Relaxed structures from a DFT study of Mn substituting for Sc at the Σ3 (112)[1-10] symmetric tilt grain boundary in L12 Al3Sc

They can include metastable forms and reference structures, such as a clean host or a free molecule. Learned potentials proposed many of the starting structures, and made any amorphous part.

A slab (Al180MnSc59, net moment 2.1 μB), relaxed in r2SCAN with the first 40 atoms held:
240
Lattice="11.5587 7.0782 0 -11.5587 7.0782 0 0 0 37.88" pbc="T T F"
Sc -2.837 4.815 17.928
Sc 2.929 4.818 17.918
Sc -2.837 11.892 17.928
Sc 2.929 11.896 17.918
Al -5.735 4.847 17.97
Al 0.047 4.75 18.023
Al 5.824 4.847 17.97
Al 0.047 11.828 18.023
Al -9.948 7.14 18.99
Al -1.516 7.138 18.99
Al 1.611 7.14 18.99
Al 10.043 7.139 18.99
Al -7.164 7.185 18.992
Al -4.304 7.18 18.992
Al 4.395 7.185 18.992
Al 7.255 7.18 18.992
Sc 0.047 2.251 20.009
Sc 0.047 9.329 20.009
Al -7.126 4.617 20.231
Al -4.346 4.615 20.234
Al 4.433 4.617 20.231
Al 7.213 4.615 20.234
Al -1.445 4.704 20.295
Al 1.534 4.707 20.292
Al -1.445 11.782 20.295
Al 1.534 11.785 20.292
Sc -2.911 2.212 20.728
Sc 2.998 2.212 20.741
Al -5.736 9.197 20.747
Al 5.823 9.198 20.747
Sc -2.911 9.29 20.728
Sc 2.998 9.29 20.741
Al -7.139 6.947 21.748
Al 4.42 6.946 21.748
Al -10.132 7.026 21.709
Al -1.352 7.026 21.714
Al 1.427 7.026 21.709
Al 10.207 7.026 21.714
Al -4.331 6.947 21.751
Al 7.228 6.947 21.751
Al -2.641 7.213 6.511
Al 0.021 0.573 6.615
Al 8.821 6.781 6.617
Al 0.056 7.737 6.593
Al -5.481 7.14 6.694
Al 5.838 7.218 6.672
Al 1.718 2.531 7.142
Al 1.655 9.68 7.149
Al -1.676 2.474 7.202
Al -7.074 9.377 7.221
Al 4.385 9.471 7.229
Al 7.284 9.361 7.276
Al -4.249 9.528 7.349
Al -1.676 9.638 7.3
Sc -0.033 4.972 7.473
Sc -0.149 12.043 7.536
Al -5.796 4.759 7.995
Sc 3.111 4.808 7.995
Al 6.008 4.818 7.982
Sc 2.989 11.908 8.028
Sc -3.01 4.805 8.066
Mn -2.928 11.78 8.366
Al -10.034 7.203 8.799
Al 1.556 7.19 8.758
Al -7.163 7.196 8.931
Al -1.422 7.198 8.922
Al 10.108 7.188 8.946
Al 7.339 7.127 8.986
Al -4.231 7.244 9.041
Al 4.39 7.218 8.954
Sc 0.053 2.493 9.684
Al 2.958 2.463 9.708
Al 2.943 9.539 9.71
Sc 0.056 9.562 9.717
Al -2.854 2.442 9.768
Sc 5.835 9.538 9.827
Al -2.849 9.556 9.823
Sc -5.733 9.554 9.855
Al 1.465 4.877 10.431
Al -1.366 4.865 10.473
Al -1.376 11.945 10.512
Al 1.444 11.959 10.466
Al -7.201 4.843 10.569
Al -4.299 4.842 10.597
Al 7.291 4.841 10.62
Al 4.392 4.852 10.561
Al 0.055 0.14 11.388
Sc -8.636 7.21 11.425
Al -5.744 7.193 11.45
Al 0.061 7.206 11.379
Sc 2.936 7.205 11.42
Al 5.83 7.188 11.439
Sc -2.834 7.194 11.482
Sc 8.723 7.207 11.499
Al 1.487 2.501 12.229
Al 1.488 9.57 12.239
Al -1.379 2.491 12.25
Al -4.286 9.549 12.32
Al -7.185 9.55 12.298
Al -1.379 9.562 12.27
Al 4.373 9.552 12.289
Al 7.273 9.551 12.299
Sc 0.05 4.855 13.044
Sc -5.735 4.84 13.085
Al -2.828 4.826 13.085
Al 2.922 4.835 13.059
Sc 5.822 4.842 13.091
Al -2.825 11.904 13.092
Sc 0.053 11.932 13.058
Al 2.922 11.915 13.066
Al -10.07 7.219 13.931
Al -7.196 7.214 13.936
Al -1.384 7.212 13.946
Al 1.487 7.215 13.928
Al 4.365 7.214 13.934
Al 10.175 7.217 13.949
Al -4.278 7.211 13.953
Al 7.279 7.214 13.953
Sc -2.843 2.479 14.84
Al 0.048 2.483 14.797
Sc 2.937 2.487 14.833
Al -5.737 9.574 14.824
Sc -2.843 9.557 14.848
Al 0.048 9.556 14.804
Sc 2.935 9.562 14.834
Al 5.822 9.572 14.816
Al -7.185 4.869 15.547
Al 1.476 4.854 15.546
Al 4.372 4.871 15.548
Al 1.479 11.931 15.549
Al -1.383 4.849 15.553
Al -4.282 4.864 15.554
Al 7.275 4.867 15.558
Al -1.381 11.927 15.558
Sc -5.735 7.218 16.416
Sc 5.823 7.219 16.413
Sc 0.048 0.118 16.476
Al -8.611 7.219 16.454
Al -2.857 7.215 16.464
Sc 0.047 7.195 16.478
Al 2.947 7.218 16.453
Al 8.702 7.216 16.465
Al 1.544 9.474 17.45
Al -1.449 2.396 17.454
Al 1.544 2.397 17.451
Al -1.449 9.473 17.456
Al -7.156 9.506 17.559
Al -4.309 9.503 17.574
Al 4.402 9.506 17.559
Al 7.25 9.504 17.572
Al -2.857 4.577 22.625
Al 2.944 4.574 22.624
Al -2.857 11.655 22.625
Al 2.944 11.652 22.623
Sc -5.739 4.563 22.656
Sc 0.046 4.615 22.652
Sc 5.82 4.563 22.656
Sc 0.046 11.694 22.652
Al -1.382 2.222 23.289
Al 1.465 2.22 23.291
Al -1.382 9.3 23.289
Al 1.465 9.297 23.291
Al 7.269 9.28 23.35
Al -7.175 9.281 23.356
Al -4.29 9.28 23.35
Al 4.383 9.281 23.356
Sc -8.63 6.974 24.237
Al -5.73 6.966 24.233
Al 0.036 6.984 24.223
Sc 2.929 6.974 24.237
Al 5.828 6.966 24.233
Al 0.036 14.063 24.223
Sc -2.843 6.971 24.262
Sc 8.715 6.971 24.262
Al -7.177 4.61 25.11
Al -4.293 4.611 25.101
Al -1.399 4.611 25.09
Al 1.488 4.612 25.101
Al 4.381 4.61 25.11
Al 7.265 4.611 25.101
Al -1.399 11.689 25.089
Al 1.488 11.691 25.101
Al -2.841 2.235 25.895
Sc 0.035 2.249 25.861
Al 2.933 2.243 25.914
Sc -5.723 9.32 25.879
Al -2.841 9.313 25.896
Sc 0.035 9.328 25.861
Al 2.933 9.321 25.914
Sc 5.836 9.32 25.879
Al -10.111 6.968 26.728
Al -7.14 6.963 26.731
Al 1.448 6.968 26.729
Al 4.419 6.963 26.731
Al -4.29 6.959 26.797
Al -1.398 6.962 26.792
Al 7.269 6.959 26.797
Al 10.16 6.962 26.791
Sc -2.843 4.563 27.541
Sc -2.843 11.641 27.541
Al -5.717 4.586 27.65
Al 0.028 4.588 27.639
Sc 2.933 4.628 27.608
Al 5.842 4.586 27.65
Al 0.029 11.665 27.639
Sc 2.933 11.706 27.608
Al 1.449 2.273 28.44
Al -7.139 9.353 28.442
Al 1.449 9.352 28.44
Al 4.42 9.352 28.442
Al -1.379 2.226 28.45
Al -4.306 9.303 28.456
Al -1.379 9.305 28.451
Al 7.253 9.303 28.455
Al -8.625 7.114 28.991
Al 2.935 7.113 28.991
Al -2.843 6.848 29.33
Al 8.715 6.848 29.329
Sc -5.774 6.954 29.367
Sc 0.09 6.952 29.364
Sc 5.786 6.954 29.365
Sc 0.089 14.03 29.363
Al -7.057 4.49 30.185
Al -4.261 4.541 30.177
Al -1.426 4.542 30.18
Al 1.364 4.49 30.176
Al 4.5 4.493 30.186
Al 7.298 4.542 30.177
Al -1.426 11.62 30.18
Al 1.366 11.57 30.178
Sc -2.841 2.107 30.911
Sc 2.938 2.116 30.923
Al 0.012 2.338 30.923
Sc -2.841 9.186 30.911
Sc 2.938 9.194 30.923
Al -5.702 9.418 30.928
Al 0.013 9.418 30.923
Al 5.858 9.417 30.928
Al -8.631 6.219 31.404
Al 2.916 6.219 31.404

A slab (Al180MnSc59, net moment 3.1 μB), relaxed in r2SCAN with the first 40 atoms held:
240
Lattice="11.5587 7.0782 0 -11.5587 7.0782 0 0 0 37.88" pbc="T T F"
Sc -2.837 4.815 17.928
Sc 2.929 4.818 17.918
Sc -2.837 11.892 17.928
Sc 2.929 11.896 17.918
Al -5.735 4.847 17.97
Al 0.047 4.75 18.023
Al 5.824 4.847 17.97
Al 0.047 11.828 18.023
Al -9.948 7.14 18.99
Al -1.516 7.138 18.99
Al 1.611 7.14 18.99
Al 10.043 7.139 18.99
Al -7.164 7.185 18.992
Al -4.304 7.18 18.992
Al 4.395 7.185 18.992
Al 7.255 7.18 18.992
Sc 0.047 2.251 20.009
Sc 0.047 9.329 20.009
Al -7.126 4.617 20.231
Al -4.346 4.615 20.234
Al 4.433 4.617 20.231
Al 7.213 4.615 20.234
Al -1.445 4.704 20.295
Al 1.534 4.707 20.292
Al -1.445 11.782 20.295
Al 1.534 11.785 20.292
Sc -2.911 2.212 20.728
Sc 2.998 2.212 20.741
Al -5.736 9.197 20.747
Al 5.823 9.198 20.747
Sc -2.911 9.29 20.728
Sc 2.998 9.29 20.741
Al -7.139 6.947 21.748
Al 4.42 6.946 21.748
Al -10.132 7.026 21.709
Al -1.352 7.026 21.714
Al 1.427 7.026 21.709
Al 10.207 7.026 21.714
Al -4.331 6.947 21.751
Al 7.228 6.947 21.751
Al -2.577 7.141 6.472
Al 9.069 7.169 6.471
Al 0.175 0.743 6.622
Al 0.065 7.751 6.608
Al -5.425 7.037 6.676
Al 6.175 7.131 6.676
Al 1.741 9.645 7.111
Al -1.64 2.575 7.187
Al 1.859 2.664 7.187
Al 4.445 9.358 7.216
Al -1.704 9.64 7.157
Al -7.123 9.396 7.288
Al -4.342 9.431 7.273
Al 7.306 9.468 7.295
Sc 0.061 4.987 7.479
Sc -0.044 12.099 7.462
Al -5.741 4.723 7.992
Al 5.622 4.786 7.993
Sc 3.044 11.895 8.019
Sc -2.962 4.845 8.106
Sc -3.063 11.946 8.057
Mn 2.985 4.733 8.396
Al 1.598 7.145 8.742
Al -9.975 7.209 8.804
Al 4.35 7.122 8.854
Al -7.146 7.205 8.933
Al -1.408 7.194 8.909
Al 10.143 7.222 8.921
Al -4.233 7.236 9.042
Al 7.313 7.255 9.059
Sc 0.078 2.498 9.692
Al 2.946 9.501 9.671
Sc 0.055 9.569 9.656
Al -2.836 2.478 9.783
Al 2.971 2.454 9.757
Sc 5.822 9.535 9.836
Al -2.854 9.563 9.762
Sc -5.718 9.556 9.865
Al 1.452 11.954 10.442
Al -1.347 4.87 10.491
Al 1.457 4.879 10.502
Al -1.367 11.955 10.459
Al -7.189 4.836 10.567
Al -4.287 4.839 10.611
Al 4.363 4.839 10.617
Al 7.255 4.856 10.606
Al 0.064 0.134 11.373
Sc -8.623 7.199 11.439
Al 0.065 7.218 11.372
Sc 2.93 7.209 11.433
Al 5.81 7.189 11.444
Al -5.733 7.192 11.453
Sc -2.823 7.201 11.464
Sc 8.724 7.197 11.474
Al 1.486 2.491 12.245
Al -1.378 9.571 12.239
Al 1.482 9.572 12.214
Al -1.375 2.488 12.255
Al -7.18 9.546 12.31
Al 4.372 9.543 12.287
Al -4.274 9.554 12.312
Al 7.278 9.552 12.306
Sc 0.05 11.932 13.041
Sc -5.739 4.838 13.086
Al -2.828 4.828 13.085
Al 2.918 4.838 13.08
Sc 5.827 4.843 13.099
Sc 0.047 4.856 13.06
Al -2.825 11.907 13.083
Al 2.919 11.908 13.062
Al -10.072 7.214 13.932
Al -7.192 7.21 13.941
Al -4.275 7.213 13.947
Al -1.386 7.22 13.938
Al 1.485 7.219 13.93
Al 4.364 7.214 13.939
Al 7.281 7.216 13.949
Al 10.175 7.215 13.941
Sc -2.84 2.48 14.847
Al 0.047 2.48 14.803
Sc 2.937 2.483 14.836
Al -5.732 9.573 14.827
Sc -2.841 9.559 14.845
Al 0.046 9.56 14.792
Sc 2.934 9.561 14.827
Al 5.825 9.571 14.818
Al -7.185 4.866 15.547
Al 1.476 11.928 15.545
Al -4.281 4.866 15.554
Al -1.385 4.851 15.556
Al 1.475 4.853 15.551
Al 4.374 4.871 15.552
Al 7.28 4.868 15.557
Al -1.382 11.928 15.552
Sc -5.734 7.217 16.416
Sc 5.825 7.22 16.415
Sc 0.046 0.116 16.476
Al -8.611 7.217 16.454
Al -2.857 7.215 16.463
Sc 0.045 7.197 16.473
Al 2.947 7.22 16.454
Al 8.703 7.215 16.464
Al 1.544 9.474 17.449
Al -1.449 2.395 17.456
Al 1.544 2.396 17.452
Al -1.448 9.474 17.454
Al -7.156 9.506 17.562
Al -4.309 9.503 17.572
Al 4.402 9.507 17.557
Al 7.25 9.504 17.573
Al -2.857 4.576 22.625
Al 2.944 4.574 22.623
Al -2.857 11.655 22.625
Al 2.943 11.652 22.623
Sc -5.739 4.563 22.656
Sc 0.046 4.615 22.652
Sc 5.819 4.563 22.656
Sc 0.046 11.694 22.651
Al -1.382 2.222 23.289
Al 1.465 2.22 23.291
Al -4.29 9.28 23.35
Al -1.382 9.3 23.289
Al 1.465 9.298 23.291
Al 7.268 9.28 23.35
Al -7.175 9.281 23.356
Al 4.383 9.281 23.355
Sc -8.63 6.974 24.237
Al -5.73 6.966 24.233
Al 0.036 6.984 24.223
Sc 2.929 6.974 24.237
Al 5.828 6.965 24.233
Al 0.036 14.062 24.223
Sc -2.843 6.971 24.262
Sc 8.715 6.971 24.262
Al -7.177 4.61 25.11
Al -4.294 4.61 25.101
Al -1.399 4.611 25.089
Al 1.488 4.612 25.101
Al 4.381 4.61 25.11
Al 7.265 4.61 25.101
Al -1.399 11.689 25.089
Al 1.488 11.69 25.1
Al -2.841 2.235 25.895
Sc 0.035 2.249 25.861
Al 2.933 2.243 25.914
Sc -5.723 9.32 25.879
Al -2.841 9.313 25.895
Sc 0.035 9.327 25.861
Al 2.933 9.321 25.914
Sc 5.836 9.32 25.879
Al -10.111 6.968 26.728
Al -7.14 6.963 26.731
Al 1.448 6.968 26.729
Al 4.419 6.963 26.732
Al -4.29 6.959 26.797
Al -1.398 6.962 26.791
Al 7.269 6.959 26.797
Al 10.16 6.962 26.791
Sc -2.844 4.563 27.541
Sc -2.843 11.641 27.541
Al -5.717 4.586 27.65
Al 0.028 4.587 27.64
Sc 2.933 4.627 27.608
Al 5.842 4.586 27.65
Al 0.029 11.665 27.639
Sc 2.933 11.706 27.608
Al -1.38 2.227 28.45
Al 1.449 2.273 28.44
Al -7.139 9.352 28.442
Al 1.449 9.351 28.44
Al 4.42 9.352 28.442
Al -4.306 9.303 28.455
Al -1.379 9.305 28.45
Al 7.253 9.302 28.455
Al -8.625 7.113 28.991
Al 2.934 7.113 28.992
Al -2.844 6.848 29.329
Al 8.715 6.848 29.329
Sc -5.774 6.954 29.366
Sc 0.089 6.952 29.364
Sc 5.785 6.954 29.366
Sc 0.089 14.031 29.363
Al -7.057 4.49 30.185
Al -4.261 4.541 30.177
Al -1.426 4.542 30.18
Al 1.365 4.492 30.178
Al 4.501 4.491 30.186
Al 7.298 4.541 30.177
Al -1.426 11.62 30.18
Al 1.366 11.57 30.178
Sc -2.841 2.107 30.911
Sc 2.938 2.116 30.923
Al 0.013 2.339 30.922
Sc -2.84 9.185 30.911
Sc 2.938 9.194 30.923
Al -5.701 9.417 30.928
Al 0.013 9.418 30.922
Al 5.858 9.417 30.929
Al -8.63 6.219 31.404
Al 2.925 6.219 31.404

A slab (Al180MnSc59, net moment 4.5 μB), relaxed in r2SCAN with the first 40 atoms held:
240
Lattice="11.5587 7.0782 0 -11.5587 7.0782 0 0 0 37.88" pbc="T T F"
Sc -2.837 4.815 17.928
Sc 2.929 4.818 17.918
Sc -2.837 11.892 17.928
Sc 2.929 11.896 17.918
Al -5.735 4.847 17.97
Al 0.047 4.75 18.023
Al 5.824 4.847 17.97
Al 0.047 11.828 18.023
Al -9.948 7.14 18.99
Al -1.516 7.138 18.99
Al 1.611 7.14 18.99
Al 10.043 7.139 18.99
Al -7.164 7.185 18.992
Al -4.304 7.18 18.992
Al 4.395 7.185 18.992
Al 7.255 7.18 18.992
Sc 0.047 2.251 20.009
Sc 0.047 9.329 20.009
Al -7.126 4.617 20.231
Al -4.346 4.615 20.234
Al 4.433 4.617 20.231
Al 7.213 4.615 20.234
Al -1.445 4.704 20.295
Al 1.534 4.707 20.292
Al -1.445 11.782 20.295
Al 1.534 11.785 20.292
Sc -2.911 2.212 20.728
Sc 2.998 2.212 20.741
Al -5.736 9.197 20.747
Al 5.823 9.198 20.747
Sc -2.911 9.29 20.728
Sc 2.998 9.29 20.741
Al -7.139 6.947 21.748
Al 4.42 6.946 21.748
Al -10.132 7.026 21.709
Al -1.352 7.026 21.714
Al 1.427 7.026 21.709
Al 10.207 7.026 21.714
Al -4.331 6.947 21.751
Al 7.228 6.947 21.751
Al 9.036 7.144 6.49
Al -2.825 7.208 6.472
Al 0.157 0.563 6.572
Al -0.019 7.267 6.646
Al 6.065 7.214 6.676
Al -5.661 7.276 6.67
Al -1.447 2.566 7.237
Al 1.519 2.667 7.192
Al 4.371 9.379 7.179
Al -7.261 9.487 7.21
Al -4.244 9.482 7.247
Al -1.536 9.496 7.202
Al 1.562 9.464 7.181
Al 7.427 9.48 7.237
Sc -0.043 12.027 7.527
Al -5.731 4.787 7.915
Al 5.786 4.787 7.93
Mn 0.043 4.903 8.014
Sc 2.976 4.854 8.032
Sc 2.996 11.825 7.996
Sc -2.882 4.832 8.074
Sc -2.956 11.885 8.089
Al -10.013 7.189 8.81
Al -7.204 7.196 8.907
Al -1.435 7.183 8.935
Al 1.51 7.188 8.871
Al 4.377 7.197 8.921
Al 10.162 7.209 8.927
Al -4.241 7.206 8.97
Al 7.348 7.226 9.01
Al 2.941 2.469 9.713
Al 2.941 9.521 9.726
Sc 0.045 9.553 9.731
Al -2.826 2.472 9.772
Sc 0.067 2.485 9.781
Sc -5.733 9.548 9.793
Al -2.849 9.539 9.773
Sc 5.839 9.546 9.777
Al -7.192 4.835 10.542
Al -1.37 4.857 10.535
Al 1.479 4.861 10.519
Al -1.364 11.942 10.5
Al 1.462 11.942 10.463
Al -4.296 4.842 10.569
Al 7.268 4.843 10.592
Al 4.377 4.851 10.561
Al 0.062 0.123 11.406
Sc -8.629 7.207 11.426
Al -5.745 7.196 11.425
Al 0.053 7.21 11.414
Sc 2.935 7.205 11.444
Al 5.824 7.201 11.43
Sc -2.845 7.195 11.462
Sc 8.73 7.199 11.473
Al 1.49 9.567 12.249
Al -1.388 2.484 12.283
Al 1.495 2.488 12.269
Al -7.178 9.554 12.28
Al -4.29 9.552 12.291
Al -1.391 9.561 12.266
Al 4.385 9.552 12.277
Al 7.272 9.554 12.288
Sc -5.737 4.845 13.075
Al -2.835 4.827 13.085
Sc 0.05 4.847 13.072
Al 2.929 4.835 13.077
Sc 5.826 4.846 13.083
Al -2.831 11.904 13.083
Sc 0.051 11.925 13.057
Al 2.926 11.91 13.058
Al -10.067 7.21 13.938
Al -7.191 7.214 13.928
Al -4.282 7.214 13.939
Al -1.393 7.212 13.947
Al 1.488 7.215 13.939
Al 4.37 7.217 13.934
Al 7.28 7.216 13.944
Al 10.172 7.211 13.95
Sc -2.847 2.479 14.846
Al 0.047 2.477 14.813
Sc 2.941 2.482 14.838
Al -5.733 9.572 14.808
Sc -2.847 9.556 14.844
Al 0.045 9.557 14.804
Sc 2.938 9.562 14.832
Al 5.825 9.575 14.808
Al -7.183 4.87 15.543
Al 4.378 4.87 15.548
Al 1.479 11.929 15.549
Al -1.387 4.849 15.558
Al -4.285 4.867 15.552
Al 1.478 4.851 15.553
Al 7.277 4.867 15.553
Al -1.385 11.926 15.555
Sc -5.734 7.221 16.41
Sc 5.825 7.222 16.412
Sc 0.047 0.114 16.481
Al -8.609 7.217 16.454
Al -2.858 7.215 16.463
Sc 0.046 7.194 16.478
Al 2.949 7.22 16.457
Al 8.702 7.215 16.464
Al -1.45 2.394 17.456
Al 1.545 2.395 17.453
Al -1.45 9.473 17.454
Al 1.545 9.474 17.452
Al -7.155 9.506 17.559
Al -4.308 9.503 17.569
Al 4.403 9.507 17.559
Al 7.25 9.504 17.573
Al -2.857 4.576 22.625
Al 2.944 4.574 22.623
Al -2.857 11.655 22.625
Al 2.944 11.652 22.624
Sc -5.739 4.563 22.656
Sc 0.046 4.615 22.651
Sc 5.819 4.563 22.656
Sc 0.046 11.694 22.651
Al -1.382 2.222 23.289
Al 1.465 2.219 23.291
Al -1.382 9.3 23.289
Al 1.465 9.298 23.291
Al 7.269 9.28 23.35
Al -7.175 9.28 23.356
Al -4.29 9.28 23.35
Al 4.383 9.28 23.356
Sc -8.63 6.974 24.237
Al -5.73 6.965 24.233
Al 0.036 6.984 24.223
Sc 2.929 6.974 24.237
Al 5.828 6.965 24.233
Al 0.036 14.062 24.223
Sc -2.843 6.971 24.262
Sc 8.715 6.971 24.262
Al -7.177 4.61 25.11
Al -4.293 4.61 25.101
Al -1.399 4.611 25.089
Al 1.488 4.612 25.101
Al 4.381 4.61 25.11
Al 7.265 4.61 25.101
Al -1.399 11.689 25.089
Al 1.488 11.69 25.101
Al -2.841 2.234 25.895
Sc 0.035 2.249 25.861
Al 2.933 2.243 25.914
Sc -5.723 9.32 25.879
Al -2.841 9.313 25.895
Sc 0.035 9.327 25.861
Al 2.933 9.321 25.914
Sc 5.836 9.32 25.879
Al -10.111 6.968 26.729
Al -7.14 6.963 26.731
Al 1.448 6.968 26.728
Al 4.419 6.963 26.731
Al -4.29 6.959 26.797
Al -1.398 6.962 26.791
Al 7.269 6.959 26.797
Al 10.16 6.962 26.791
Sc -2.843 4.563 27.541
Sc -2.843 11.641 27.541
Al -5.717 4.586 27.65
Al 0.029 4.587 27.64
Sc 2.933 4.627 27.608
Al 5.842 4.586 27.65
Al 0.029 11.665 27.64
Sc 2.933 11.706 27.608
Al 1.449 2.273 28.44
Al -7.139 9.352 28.442
Al 1.449 9.351 28.44
Al 4.42 9.352 28.442
Al -1.379 2.226 28.45
Al -4.306 9.302 28.456
Al -1.379 9.305 28.45
Al 7.253 9.302 28.455
Al -8.625 7.113 28.991
Al 2.934 7.113 28.991
Al -2.844 6.848 29.329
Al 8.715 6.848 29.33
Sc -5.774 6.953 29.366
Sc 0.089 6.952 29.363
Sc 5.785 6.953 29.366
Sc 0.089 14.03 29.363
Al -7.057 4.49 30.185
Al -4.26 4.541 30.177
Al -1.426 4.542 30.18
Al 1.366 4.492 30.178
Al 4.501 4.49 30.185
Al 7.298 4.541 30.177
Al -1.426 11.62 30.18
Al 1.365 11.57 30.178
Sc -2.84 2.107 30.911
Sc 2.938 2.115 30.923
Al 0.013 2.339 30.922
Sc -2.84 9.185 30.911
Sc 2.938 9.194 30.923
Al -5.701 9.417 30.928
Al 0.013 9.417 30.923
Al 5.858 9.416 30.928
Al -8.632 6.218 31.403
Al 2.927 6.219 31.403
